Relaxed point defects in La2O3 (Ia-3)

Each is one defect in a periodic cell, named by the atoms that it adds and removes. Nearby atoms may have rearranged, and its site needn't be the most stable one. Unless it was free, the lattice is the bulk crystal's, which may come from another functional.

Nb in place of one La atom (La31NbO48, charge -4, atomic moments summing to 0.8 μB), relaxed in r2SCAN:
80
Lattice="0 0 -11.3795 0 11.3795 0 11.3795 0 0" pbc="T T T"
La 5.699 5.641 -11.378
La 8.505 8.21 -11.375
La 2.828 3.002 -11.341
Nb 0.653 0.208 -11.1
O 7.357 4.189 -10.237
O 10.486 1.34 -10.106
O 4.339 1.554 -10.127
O 1.61 7.199 -10.122
O 9.546 9.673 -9.957
O 1.178 4.196 -9.927
O 6.84 7.236 -9.897
O 4.511 9.769 -9.937
O 7.291 1.159 -9.837
O 4.268 4.507 -9.758
O 9.932 6.761 -9.836
O 1.202 10.216 -9.705
La 5.794 2.819 -8.876
La 11.297 8.468 -8.839
La 3.106 0.09 -8.724
La 2.539 5.678 -8.556
La 8.242 5.663 -8.557
La 8.911 11.327 -8.567
La 0.138 2.73 -8.306
La 5.68 8.551 -8.229
O 9.93 4.511 -7.31
O 4.247 6.845 -7.265
O 7.166 10.218 -7.292
O 1.496 1.112 -7.176
O 4.55 1.596 -7.175
O 6.89 4.109 -7.127
O 1.167 7.256 -7.138
O 10.268 9.772 -7.063
O 9.86 1.459 -6.871
O 1.601 4.185 -6.892
O 4.088 9.882 -6.868
O 7.299 7.141 -6.832
La 2.868 2.484 -5.693
La 8.549 3.145 -5.698
La 0.009 5.679 -5.731
La 5.681 5.668 -5.668
La 2.839 8.214 -5.68
La 8.558 8.854 -5.672
La 5.641 11.354 -5.732
La 0.04 11.361 -5.623
O 7.24 1.44 -4.59
O 4.085 4.219 -4.528
O 9.833 7.168 -4.514
O 1.617 9.904 -4.433
O 10.187 4.155 -4.291
O 6.842 9.75 -4.278
O 4.212 1.117 -4.181
O 1.189 1.603 -4.204
O 1.452 6.816 -4.176
O 4.521 7.261 -4.232
O 7.148 4.53 -4.108
O 9.929 10.206 -4.078
La 5.603 2.799 -3.117
La 0.072 8.534 -3.066
La 8.194 0.003 -2.877
La 8.853 5.703 -2.845
La 2.525 0.106 -2.672
La 3.132 5.744 -2.75
La 11.334 2.902 -2.585
La 5.698 8.499 -2.523
O 9.69 1.45 -1.953
O 4.234 10.095 -1.716
O 1.508 4.459 -1.591
O 7.152 6.806 -1.599
O 6.863 1.594 -1.458
O 4.566 4.176 -1.466
O 10.153 7.319 -1.487
O 9.817 4.299 -1.17
O 7.253 9.909 -1.191
O 1.054 10.112 -1.229
O 1.205 1.543 -1.096
O 4.195 7.158 -1.09
La 5.575 0.046 -0.112
La 8.657 2.423 -0.07
La 0.109 5.76 -0.082
La 2.777 8.875 -0.054

Nb in place of one La atom (La31NbO48, charge -3, atomic moments summing to 1.4 μB), relaxed in r2SCAN:
80
Lattice="0 0 -11.3795 0 11.3795 0 11.3795 0 0" pbc="T T T"
La 2.848 3.044 -11.358
La 8.519 8.217 -11.376
Nb 0.583 0.204 -11.107
O 7.352 4.191 -10.234
O 10.507 1.336 -10.106
O 4.289 1.512 -10.148
O 1.615 7.195 -10.125
O 9.575 9.693 -9.969
O 1.179 4.175 -9.921
O 6.844 7.248 -9.9
O 4.483 9.798 -9.935
O 7.281 1.163 -9.835
O 4.266 4.497 -9.768
O 9.937 6.771 -9.825
O 1.236 10.231 -9.744
La 5.781 2.818 -8.882
La 11.306 8.477 -8.843
La 3.126 0.075 -8.657
La 2.54 5.68 -8.551
La 8.235 5.665 -8.554
La 8.903 11.322 -8.558
La 0.111 2.761 -8.283
La 5.679 8.546 -8.23
O 9.934 4.501 -7.314
O 4.247 6.848 -7.264
O 7.165 10.212 -7.294
O 1.49 1.127 -7.193
O 4.54 1.588 -7.183
O 6.878 4.102 -7.134
O 1.167 7.255 -7.141
O 10.265 9.777 -7.068
O 9.854 1.46 -6.877
O 1.595 4.187 -6.893
O 4.085 9.898 -6.877
O 7.297 7.144 -6.837
La 2.868 2.497 -5.692
La 8.544 3.148 -5.697
La 0.009 5.684 -5.723
La 5.687 5.674 -5.663
La 2.839 8.212 -5.684
La 8.558 8.851 -5.667
La 5.66 11.357 -5.725
La 0.034 11.364 -5.63
O 7.248 1.441 -4.579
O 4.089 4.22 -4.528
O 9.837 7.169 -4.51
O 1.626 9.912 -4.432
O 10.195 4.145 -4.282
O 6.846 9.758 -4.27
O 4.216 1.116 -4.189
O 1.194 1.601 -4.204
O 1.454 6.825 -4.177
O 4.522 7.274 -4.227
O 7.149 4.526 -4.105
O 9.937 10.208 -4.081
La 5.608 2.801 -3.117
La 0.067 8.528 -3.073
La 8.216 0.005 -2.871
La 3.138 5.743 -2.761
La 8.855 5.705 -2.846
La 2.535 0.1 -2.722
La 11.343 2.897 -2.571
La 5.699 8.514 -2.517
O 9.727 1.428 -1.909
O 4.216 10.124 -1.661
O 1.515 4.457 -1.586
O 7.153 6.822 -1.604
O 6.887 1.608 -1.453
O 4.563 4.18 -1.461
O 10.163 7.317 -1.484
O 9.819 4.295 -1.167
O 7.26 9.916 -1.187
O 1.122 10.12 -1.214
O 1.265 1.51 -1.082
O 4.198 7.163 -1.091
La 5.625 0.048 -0.097
La 8.65 2.439 -0.072
La 0.103 5.757 -0.078
La 2.793 8.832 -0.053
La 5.713 5.65 -0.004

Nb in place of one La atom (La31NbO48, charge -1, atomic moments summing to 0.8 μB), loosely relaxed in r2SCAN:
80
Lattice="0 0 -11.3795 0 11.3795 0 11.3795 0 0" pbc="T T T"
La 5.651 5.708 -11.361
La 2.919 8.92 -11.357
La 5.715 11.308 -11.36
La 0.103 0.135 -11.324
La 2.73 3.155 -11.295
La 8.518 8.242 -11.337
O 4.029 1.303 -10.228
O 7.218 4.212 -10.224
O 1.601 7.256 -10.205
O 9.882 9.963 -10.208
O 4.81 9.519 -10.135
O 10.144 1.647 -9.922
O 1.044 4.254 -9.919
O 6.907 7.204 -9.892
O 7.125 1.17 -9.791
O 4.181 4.512 -9.8
O 9.943 6.919 -9.748
O 1.674 10.454 -9.696
La 5.64 2.826 -8.881
La 0.058 8.607 -8.856
Nb 2.772 0.613 -8.796
La 8.869 0.018 -8.549
La 2.474 5.704 -8.527
La 8.205 5.679 -8.546
La 0.05 2.823 -8.269
La 5.656 8.542 -8.182
O 4.269 1.49 -7.379
O 1.477 0.984 -7.311
O 9.9 4.525 -7.272
O 4.193 6.783 -7.283
O 7.182 10.227 -7.322
O 6.797 4.013 -7.158
O 1.125 7.279 -7.155
O 10.22 9.793 -7.155
O 9.816 1.449 -6.853
O 1.551 4.221 -6.835
O 7.279 7.11 -6.837
O 4.378 9.65 -6.491
La 5.662 11.36 -5.779
La 2.834 2.501 -5.73
La 8.545 3.157 -5.695
La 5.664 5.663 -5.699
La 11.344 5.699 -5.699
La 2.85 8.18 -5.653
La 8.519 8.859 -5.707
La 11.36 11.346 -5.672
O 7.283 1.468 -4.537
O 4.081 4.181 -4.545
O 9.773 7.17 -4.509
O 1.562 9.899 -4.502
O 1.143 1.602 -4.285
O 4.221 1.172 -4.185
O 10.194 4.126 -4.227
O 4.535 7.191 -4.19
O 6.87 9.809 -4.241
O 7.132 4.525 -4.102
O 1.427 6.828 -4.053
O 9.921 10.212 -4.111
La 5.676 2.821 -3.172
La 11.376 8.551 -3.131
La 2.522 0.007 -2.877
La 8.211 0.011 -2.859
La 3.164 5.656 -2.819
La 8.827 5.709 -2.839
La 11.367 2.872 -2.534
La 5.68 8.541 -2.542
O 9.935 1.203 -1.59
O 7.125 6.87 -1.568
O 4.241 10.251 -1.64
O 6.85 1.566 -1.472
O 1.433 4.539 -1.548
O 4.519 4.081 -1.447
O 10.165 7.325 -1.446
O 1.174 9.846 -1.423
O 1.607 1.512 -1.271
O 9.774 4.275 -1.161
O 4.068 7.162 -1.174
O 7.304 9.922 -1.18
La 8.509 2.539 -0.02
La 11.371 5.769 -0.009

Nb in place of one La atom (La31NbO48, charge +1, atomic moments summing to 0.9 μB), relaxed in r2SCAN:
80
Lattice="0 0 -11.3795 0 11.3795 0 11.3795 0 0" pbc="T T T"
La 8.581 2.45 -11.348
La 2.82 3.15 -11.337
O 9.983 10.04 -10.433
O 4.139 1.467 -10.226
O 7.307 4.212 -10.223
O 1.584 7.206 -10.236
O 10.431 1.393 -10.045
O 1.337 10.431 -9.988
O 1.155 4.141 -9.915
O 6.868 7.298 -9.938
O 4.45 9.8 -9.934
O 7.205 1.146 -9.799
O 4.22 4.518 -9.797
O 9.932 6.926 -9.804
La 5.712 2.852 -8.867
La 0.033 8.582 -8.932
La 3.149 0.044 -8.56
La 8.927 11.343 -8.586
La 2.514 5.713 -8.531
La 8.217 5.71 -8.545
La 0.043 2.822 -8.231
La 5.672 8.542 -8.221
O 9.935 4.511 -7.303
O 4.219 6.864 -7.269
O 7.164 10.222 -7.309
O 1.464 1.155 -7.241
O 4.516 1.586 -7.161
O 6.864 4.113 -7.163
O 1.159 7.307 -7.169
O 10.233 9.797 -7.209
O 9.797 1.447 -6.931
O 1.586 4.22 -6.864
O 7.265 7.159 -6.865
O 4.078 9.935 -6.871
La 11.377 0.001 -5.691
La 2.85 2.514 -5.668
La 8.542 3.162 -5.711
La 5.687 5.689 -5.694
La 11.378 5.69 -5.693
La 2.837 8.217 -5.671
La 8.527 8.865 -5.718
La 5.688 11.377 -5.691
O 7.299 1.443 -4.515
O 4.111 4.219 -4.517
O 9.79 7.159 -4.52
O 1.579 9.932 -4.455
O 1.145 1.582 -4.175
O 10.22 4.074 -4.216
O 4.515 7.265 -4.221
O 6.862 9.791 -4.222
O 4.213 1.158 -4.074
O 7.157 4.516 -4.118
O 1.441 6.867 -4.083
O 9.912 10.222 -4.143
La 5.709 2.837 -3.164
La 11.336 8.557 -3.152
La 8.862 5.664 -2.855
La 2.45 0.034 -2.8
La 3.159 5.671 -2.839
La 8.228 11.336 -2.825
La 11.341 2.797 -2.454
La 5.662 8.528 -2.517
O 1.445 4.451 -1.582
O 7.157 6.862 -1.59
O 4.172 10.234 -1.585
O 10.22 7.239 -1.47
O 10.04 0.947 -1.397
O 6.926 1.578 -1.449
O 4.509 4.08 -1.446
O 0.947 9.984 -1.34
O 4.071 7.166 -1.16
O 7.238 9.912 -1.16
O 9.793 4.173 -1.148
O 1.393 1.337 -0.951
Nb -0.001 0 -0.002
La 5.689 -0.001 -0.002
La -0.001 5.69 -0.003
La 5.69 5.689 -0.002
La 8.556 8.229 -0.045
La 2.796 8.929 -0.038

Nb in place of one La atom (La31NbO48, charge +2), relaxed in HSE06:
80
Lattice="0 0 -11.3795 0 11.3795 0 11.3795 0 0" pbc="T T T"
La 2.792 3.194 -11.377
La 8.544 8.219 -11.372
La 5.709 11.373 -11.368
La 2.889 8.915 -11.339
O 7.254 4.236 -10.213
O 1.584 7.222 -10.192
O 9.898 9.941 -10.205
O 3.835 1.263 -9.924
O 10.213 1.602 -9.919
O 1.139 4.141 -9.934
O 6.812 7.324 -9.917
O 7.131 1.173 -9.799
O 4.209 4.47 -9.792
O 9.914 6.887 -9.765
O 4.477 9.976 -9.802
O 1.76 10.445 -9.538
La 5.68 2.83 -8.838
La 0.015 8.531 -8.839
Nb 3.193 0.001 -8.537
La 8.887 0 -8.536
La 2.508 5.691 -8.537
La 8.194 5.69 -8.537
La 0.014 2.849 -8.235
La 5.677 8.549 -8.237
O 1.759 0.937 -7.538
O 4.476 1.402 -7.273
O 9.914 4.495 -7.307
O 4.208 6.909 -7.281
O 7.13 10.204 -7.277
O 6.81 4.058 -7.156
O 10.211 9.775 -7.155
O 3.832 10.117 -7.151
O 1.138 7.24 -7.139
O 9.899 1.438 -6.867
O 1.585 4.159 -6.883
O 7.254 7.144 -6.862
La 5.711 0.005 -5.707
La 2.888 2.464 -5.734
La 8.543 3.162 -5.704
La 5.682 5.7 -5.691
La 11.368 5.661 -5.685
La 2.791 8.187 -5.698
La 8.526 8.845 -5.689
La 0.02 11.304 -5.692
O 7.254 1.434 -4.574
O 4.09 4.2 -4.557
O 9.807 7.148 -4.52
O 1.603 9.897 -4.498
O 1.18 1.568 -4.314
O 4.236 1.141 -4.157
O 10.202 4.091 -4.238
O 4.506 7.293 -4.24
O 6.841 9.798 -4.229
O 7.145 4.518 -4.122
O 1.466 6.853 -4.129
O 9.944 10.228 -4.126
La 5.68 2.848 -3.19
La -0.001 8.525 -3.153
La 2.524 0.001 -2.847
La 8.199 -0.001 -2.847
La 3.175 5.69 -2.847
La 8.851 5.691 -2.848
La 0 2.855 -2.541
La 5.681 8.531 -2.505
O 9.944 1.15 -1.57
O 1.465 4.53 -1.566
O 7.145 6.863 -1.572
O 6.842 1.581 -1.466
O 4.507 4.09 -1.454
O 10.202 7.289 -1.457
O 4.235 10.236 -1.539
O 1.181 9.808 -1.38
O 1.602 1.482 -1.195
O 9.807 4.232 -1.174
O 4.089 7.181 -1.139
O 7.254 9.945 -1.121
La 0.02 0.072 -0.003
La 8.528 2.533 -0.004
La 5.681 5.683 -0.002
La 11.367 5.719 -0.009

Nb in place of one La atom (La31NbO48, charge +1, atomic moments summing to 0.9 μB), relaxed in HSE06:
80
Lattice="0 0 -11.3795 0 11.3795 0 11.3795 0 0" pbc="T T T"
La 0.052 0.056 -11.352
La 2.799 3.182 -11.368
La 8.545 8.215 -11.369
La 5.687 11.364 -11.357
La 2.879 8.915 -11.336
O 7.259 4.233 -10.216
O 1.594 7.192 -10.201
O 9.88 9.939 -10.214
O 3.788 1.289 -9.953
O 10.218 1.598 -9.913
O 1.147 4.13 -9.93
O 6.82 7.31 -9.914
O 4.535 9.893 -9.877
O 7.125 1.168 -9.796
O 4.211 4.475 -9.789
O 9.921 6.884 -9.779
O 1.687 10.355 -9.624
La 0.047 8.559 -8.854
La 5.666 2.817 -8.828
Nb 3.185 0 -8.537
La 8.888 -0.001 -8.537
La 2.511 5.69 -8.537
La 8.198 5.691 -8.537
La 0.046 2.82 -8.22
La 5.666 8.564 -8.247
O 1.687 1.025 -7.449
O 9.922 4.497 -7.296
O 4.211 6.905 -7.286
O 7.125 10.211 -7.279
O 4.535 1.485 -7.198
O 6.819 4.071 -7.161
O 10.217 9.781 -7.161
O 1.147 7.251 -7.144
O 3.787 10.09 -7.122
O 9.88 1.44 -6.861
O 1.594 4.189 -6.874
O 7.258 7.148 -6.858
La 5.687 0.015 -5.717
La 2.879 2.464 -5.738
La 8.545 3.166 -5.706
La 5.681 5.703 -5.694
La 11.374 5.667 -5.691
La 2.798 8.198 -5.706
La 8.53 8.858 -5.691
La 0.052 11.323 -5.722
O 7.248 1.438 -4.57
O 4.098 4.217 -4.543
O 9.806 7.151 -4.523
O 1.605 9.899 -4.501
O 1.173 1.564 -4.29
O 10.21 4.093 -4.236
O 4.509 7.298 -4.243
O 6.841 9.795 -4.227
O 4.23 1.142 -4.14
O 7.147 4.523 -4.12
O 1.466 6.855 -4.126
O 9.942 10.229 -4.128
La 5.678 2.846 -3.191
La 0.001 8.537 -3.161
La 2.52 0 -2.847
La 8.197 -0.001 -2.847
La 3.172 5.69 -2.847
La 8.861 5.69 -2.847
La 0.001 2.843 -2.533
La 5.678 8.533 -2.504
O 9.942 1.149 -1.567
O 1.465 4.525 -1.569
O 7.147 6.858 -1.574
O 4.229 10.237 -1.554
O 6.841 1.584 -1.467
O 4.509 4.083 -1.451
O 10.21 7.287 -1.458
O 1.173 9.814 -1.404
O 1.605 1.48 -1.193
O 9.806 4.229 -1.17
O 4.098 7.164 -1.15
O 7.247 9.942 -1.124
La 8.529 2.52 -0.002
La 5.681 5.677 0
La 11.374 5.713 -0.003

Nb in place of one La atom (La31NbO48), loosely relaxed in HSE06:
80
Lattice="0 0 -11.3795 0 11.3795 0 11.3795 0 0" pbc="T T T"
La 5.668 5.694 -11.367
La 2.938 8.903 -11.371
La 5.716 11.301 -11.359
La 2.746 3.181 -11.326
La 8.52 8.22 -11.345
O 3.992 1.335 -10.193
O 7.218 4.194 -10.213
O 1.596 7.279 -10.187
O 9.908 9.952 -10.206
O 4.795 9.534 -10.136
O 10.168 1.636 -9.937
O 1.083 4.25 -9.928
O 6.907 7.192 -9.904
O 7.126 1.167 -9.797
O 4.192 4.487 -9.796
O 9.943 6.906 -9.733
O 1.768 10.608 -9.633
La 5.67 2.835 -8.889
Nb 2.791 0.637 -8.764
La 0.026 8.559 -8.844
La 8.879 0.016 -8.543
La 2.486 5.703 -8.519
La 8.191 5.684 -8.54
La 0.014 2.863 -8.27
La 5.653 8.546 -8.181
O 1.477 1.081 -7.357
O 4.174 1.457 -7.44
O 9.898 4.524 -7.274
O 4.198 6.785 -7.279
O 7.182 10.235 -7.31
O 6.79 4.002 -7.156
O 1.125 7.269 -7.152
O 10.229 9.794 -7.159
O 9.824 1.456 -6.867
O 1.55 4.211 -6.852
O 7.281 7.11 -6.837
O 4.375 9.639 -6.494
La 2.817 2.514 -5.701
La 8.536 3.157 -5.692
La 5.667 5.665 -5.699
La 11.349 5.694 -5.693
La 2.857 8.172 -5.651
La 8.526 8.861 -5.71
La 5.656 11.318 -5.746
La 11.362 11.347 -5.682
O 7.274 1.466 -4.536
O 4.077 4.184 -4.548
O 9.782 7.164 -4.515
O 1.561 9.912 -4.505
O 1.144 1.608 -4.284
O 4.207 1.177 -4.193
O 10.198 4.117 -4.23
O 4.539 7.187 -4.186
O 6.87 9.805 -4.238
O 7.136 4.52 -4.104
O 1.43 6.825 -4.056
O 9.927 10.226 -4.124
La 5.678 2.822 -3.184
La 11.378 8.544 -3.151
La 2.511 0.007 -2.87
La 8.194 0.012 -2.866
La 3.171 5.661 -2.827
La 8.839 5.701 -2.842
La 11.362 2.875 -2.53
La 5.685 8.533 -2.532
O 9.939 1.181 -1.58
O 7.132 6.862 -1.567
O 4.234 10.243 -1.638
O 6.847 1.569 -1.473
O 1.436 4.533 -1.549
O 4.51 4.079 -1.448
O 10.174 7.318 -1.448
O 1.164 9.85 -1.409
O 1.585 1.502 -1.235
O 9.782 4.261 -1.159
O 4.076 7.156 -1.16
O 7.304 9.922 -1.168
La 0.036 0.11 -0.006
La 8.505 2.527 -0.023
La 11.37 5.761 -0.01

Nb in place of one La atom (La31NbO48, charge -1, atomic moments summing to 0.8 μB), relaxed in HSE06:
80
Lattice="0 0 -11.3795 0 11.3795 0 11.3795 0 0" pbc="T T T"
La 5.659 5.695 -11.365
La 2.916 8.917 -11.355
La 5.714 11.303 -11.353
La 0.107 0.138 -11.313
La 2.732 3.162 -11.297
La 8.524 8.224 -11.341
O 4.02 1.308 -10.212
O 7.223 4.212 -10.223
O 1.597 7.252 -10.204
O 9.88 9.958 -10.201
O 4.802 9.517 -10.136
O 10.141 1.655 -9.925
O 1.063 4.259 -9.923
O 6.909 7.195 -9.9
O 7.123 1.167 -9.792
O 4.188 4.505 -9.798
O 9.942 6.909 -9.752
O 1.66 10.468 -9.701
La 5.645 2.827 -8.877
La 0.054 8.602 -8.862
Nb 2.756 0.636 -8.803
La 8.875 0.021 -8.546
La 2.481 5.705 -8.526
La 8.199 5.679 -8.545
La 0.049 2.828 -8.277
La 5.651 8.542 -8.181
O 4.263 1.546 -7.367
O 1.479 1.01 -7.321
O 9.902 4.534 -7.272
O 4.203 6.778 -7.277
O 7.177 10.231 -7.317
O 6.806 4.023 -7.16
O 1.133 7.273 -7.155
O 10.218 9.79 -7.154
O 9.822 1.456 -6.858
O 1.55 4.221 -6.849
O 7.279 7.113 -6.839
O 4.369 9.645 -6.501
La 5.647 11.349 -5.772
La 2.831 2.51 -5.722
La 8.543 3.165 -5.703
La 5.674 5.662 -5.695
La 11.348 5.694 -5.698
La 2.856 8.166 -5.655
La 8.515 8.865 -5.7
La 11.364 11.345 -5.68
O 7.281 1.471 -4.536
O 4.086 4.19 -4.546
O 9.777 7.163 -4.516
O 1.563 9.899 -4.504
O 1.137 1.599 -4.281
O 4.216 1.172 -4.186
O 10.196 4.122 -4.231
O 4.539 7.187 -4.189
O 6.862 9.807 -4.236
O 7.139 4.523 -4.102
O 1.433 6.823 -4.052
O 9.919 10.217 -4.114
La 5.674 2.823 -3.183
La 11.376 8.549 -3.144
La 2.511 0.009 -2.87
La 8.198 0.012 -2.855
La 3.174 5.652 -2.817
La 8.838 5.706 -2.843
La 11.365 2.874 -2.529
La 5.685 8.528 -2.528
O 9.929 1.214 -1.59
O 7.131 6.856 -1.568
O 4.24 10.24 -1.638
O 6.843 1.567 -1.475
O 4.524 4.08 -1.45
O 1.436 4.538 -1.541
O 10.173 7.319 -1.45
O 1.173 9.852 -1.426
O 1.599 1.515 -1.264
O 9.773 4.272 -1.161
O 4.073 7.15 -1.168
O 7.3 9.914 -1.172
La 8.501 2.531 -0.022
La 11.367 5.762 -0.01

Nb in place of one La atom (La31NbO48, charge -2, atomic moments summing to 1.1 μB), loosely relaxed in HSE06:
80
Lattice="0 0 -11.3795 0 11.3795 0 11.3795 0 0" pbc="T T T"
La 8.488 2.52 -11.374
La 5.684 5.683 -11.374
La 0.011 5.759 -11.367
La 2.927 8.908 -11.353
La 0.106 0.123 -11.315
La 2.74 3.153 -11.285
La 8.541 8.219 -11.335
La 5.729 11.304 -11.325
O 4.021 1.302 -10.217
O 7.226 4.209 -10.209
O 1.612 7.252 -10.206
O 9.898 9.945 -10.195
O 4.798 9.528 -10.124
O 10.144 1.637 -9.919
O 1.07 4.25 -9.905
O 4.197 4.534 -9.878
O 6.926 7.201 -9.908
O 7.132 1.147 -9.764
O 9.962 6.906 -9.745
O 1.672 10.471 -9.699
Nb 2.774 0.622 -8.793
La 5.579 2.885 -8.804
La 0.079 8.573 -8.845
La 8.883 0.003 -8.537
La 2.549 5.621 -8.451
La 8.215 5.676 -8.532
La 0.058 2.816 -8.268
La 5.669 8.545 -8.173
O 4.287 1.38 -7.388
O 1.489 0.987 -7.323
O 9.915 4.534 -7.267
O 4.198 6.866 -7.296
O 7.206 10.217 -7.296
O 6.922 4.002 -7.172
O 1.145 7.254 -7.138
O 10.237 9.766 -7.138
O 9.839 1.436 -6.856
O 7.278 7.101 -6.855
O 1.47 4.194 -6.798
O 4.396 9.636 -6.462
La 2.904 2.55 -5.79
La 5.601 5.567 -5.766
La 5.662 11.339 -5.762
La 8.568 3.151 -5.688
La 11.345 5.694 -5.692
La 8.52 8.841 -5.695
La 0.004 11.348 -5.668
La 2.871 8.168 -5.641
O 7.307 1.449 -4.522
O 9.772 7.161 -4.496
O 1.572 9.902 -4.493
O 4.066 4.169 -4.441
O 1.141 1.595 -4.272
O 4.235 1.168 -4.192
O 10.205 4.123 -4.209
O 4.524 7.167 -4.19
O 6.89 9.785 -4.219
O 7.14 4.489 -4.106
O 9.931 10.21 -4.099
O 1.428 6.826 -4.035
La 5.685 2.816 -3.167
La 0.007 8.545 -3.136
La 2.527 0.017 -2.882
La 8.21 -0.001 -2.845
La 3.176 5.652 -2.8
La 8.838 5.69 -2.838
La 11.369 2.858 -2.523
La 5.69 8.516 -2.539
O 9.937 1.193 -1.576
O 7.152 6.864 -1.578
O 4.255 10.238 -1.642
O 6.853 1.55 -1.456
O 1.433 4.522 -1.526
O 4.539 4.068 -1.442
O 10.187 7.315 -1.441
O 1.176 9.846 -1.422
O 1.605 1.5 -1.261
O 4.102 7.158 -1.161
O 7.319 9.906 -1.159
O 9.769 4.262 -1.141

Ce in place of one La atom (CeLa31O48, charge +1), loosely relaxed in r2SCAN:
80
Lattice="0 0 -11.3795 0 11.3795 0 11.3795 0 0" pbc="T T T"
La 8.543 2.494 -11.362
La 2.844 3.178 -11.357
Ce 0.001 11.376 -11.378
O 9.886 9.98 -10.34
O 4.119 1.468 -10.223
O 7.291 4.221 -10.226
O 1.589 7.18 -10.224
O 10.34 1.491 -9.983
O 1.159 4.121 -9.915
O 6.856 7.284 -9.928
O 4.487 9.795 -9.932
O 1.403 10.34 -9.89
O 7.185 1.155 -9.797
O 4.225 4.523 -9.797
O 9.927 6.89 -9.797
La 5.703 2.845 -8.868
La 0.017 8.545 -8.894
La 3.178 0.028 -8.535
La 2.519 5.695 -8.53
La 8.214 5.7 -8.539
La 8.889 11.366 -8.546
La 0.027 2.845 -8.203
La 5.677 8.541 -8.216
O 1.466 1.158 -7.258
O 9.929 4.523 -7.289
O 4.224 6.858 -7.273
O 7.16 10.223 -7.298
O 4.524 1.588 -7.158
O 6.857 4.11 -7.163
O 1.156 7.29 -7.167
O 10.222 9.792 -7.189
O 9.792 1.456 -6.891
O 1.586 4.221 -6.854
O 7.268 7.16 -6.864
O 4.089 9.924 -6.859
La 11.376 -0.001 -5.694
La 2.848 2.514 -5.677
La 8.536 3.173 -5.703
La 0 5.691 -5.693
La 5.691 5.689 -5.691
La 2.837 8.208 -5.682
La 8.529 8.865 -5.706
La 5.689 11.378 -5.697
O 7.284 1.453 -4.525
O 4.108 4.221 -4.524
O 9.79 7.156 -4.531
O 1.584 9.927 -4.491
O 1.154 1.583 -4.196
O 10.222 4.089 -4.222
O 4.518 7.269 -4.225
O 6.853 9.796 -4.226
O 4.22 1.152 -4.091
O 7.152 4.517 -4.11
O 1.449 6.857 -4.095
O 9.91 10.222 -4.122
La 5.695 2.84 -3.168
La 11.35 8.533 -3.182
La 8.859 5.678 -2.857
La 2.493 0.016 -2.836
La 3.164 5.678 -2.846
La 8.2 11.354 -2.843
La 11.36 2.838 -2.498
La 5.679 8.527 -2.522
O 1.449 4.49 -1.587
O 7.154 6.852 -1.585
O 4.196 10.22 -1.587
O 9.979 1.041 -1.489
O 6.889 1.586 -1.454
O 4.52 4.096 -1.456
O 10.216 7.255 -1.471
O 1.039 9.889 -1.405
O 9.788 4.197 -1.16
O 4.085 7.161 -1.16
O 7.254 9.911 -1.16
O 1.486 1.4 -1.043
La 5.688 0.003 -0.001
La -0.001 5.69 -0.001
La 5.686 5.689 -0.002
La 8.535 8.202 -0.026
La 2.831 8.884 -0.018

Ce in place of one La atom (CeLa31O48, charge -1, atomic moments summing to 1.3 μB), relaxed in r2SCAN:
80
Lattice="0 0 -11.3795 0 11.3795 0 11.3795 0 0" pbc="T T T"
La 8.545 2.507 -11.371
La 5.695 5.701 -11.377
Ce 11.365 11.372 -11.377
O 7.292 4.238 -10.211
O 1.587 7.148 -10.221
O 9.796 9.921 -10.236
O 4.088 1.474 -10.141
O 10.235 1.56 -9.916
O 1.157 4.095 -9.926
O 6.864 7.29 -9.915
O 4.498 9.804 -9.933
O 7.145 1.179 -9.805
O 4.237 4.529 -9.803
O 9.921 6.85 -9.8
O 1.436 10.236 -9.802
La 5.689 2.845 -8.861
La 11.378 8.536 -8.876
La 2.517 5.671 -8.551
La 8.858 11.377 -8.551
La 3.164 0 -8.538
La 8.21 5.695 -8.532
La 0.005 2.837 -8.216
La 5.684 8.543 -8.227
O 1.453 1.158 -7.265
O 9.919 4.527 -7.276
O 4.229 6.843 -7.287
O 7.158 10.208 -7.296
O 4.537 1.586 -7.156
O 1.158 7.276 -7.158
O 10.225 9.797 -7.161
O 6.855 4.103 -7.144
O 9.781 1.459 -6.852
O 1.584 4.227 -6.86
O 4.107 9.905 -6.864
O 7.272 7.151 -6.85
La 0.01 0.002 -5.678
La 2.849 2.506 -5.696
La 8.52 3.169 -5.671
La 0.002 5.687 -5.69
La 5.688 5.675 -5.68
La 2.844 8.212 -5.689
La 8.54 8.86 -5.701
La 5.695 11.373 -5.704
O 7.269 1.451 -4.53
O 4.088 4.216 -4.526
O 9.794 7.151 -4.531
O 1.599 9.927 -4.53
O 4.214 1.118 -4.201
O 1.161 1.599 -4.21
O 10.213 4.103 -4.226
O 4.53 7.269 -4.238
O 6.862 9.779 -4.243
O 7.14 4.53 -4.093
O 1.458 6.858 -4.109
O 9.926 10.215 -4.114
La 0.016 8.554 -3.17
La 5.624 2.781 -3.122
La 2.556 0.069 -2.777
La 3.18 5.696 -2.84
La 8.856 5.683 -2.845
La 8.215 11.377 -2.842
La 11.366 2.83 -2.497
La 5.691 8.531 -2.523
O 9.925 1.123 -1.568
O 1.469 4.518 -1.603
O 7.164 6.86 -1.582
O 4.212 10.142 -1.609
O 6.936 1.604 -1.473
O 4.566 4.201 -1.474
O 10.224 7.277 -1.467
O 1.133 9.82 -1.446
O 9.796 4.228 -1.156
O 4.1 7.157 -1.151
O 7.26 9.926 -1.185
O 1.471 1.461 -1.092
La 5.611 0.077 -0.08
La 2.901 3.119 -0.063
La 0.013 5.677 -0.004
La 8.533 8.225 -0.01
La 2.834 8.87 -0.01
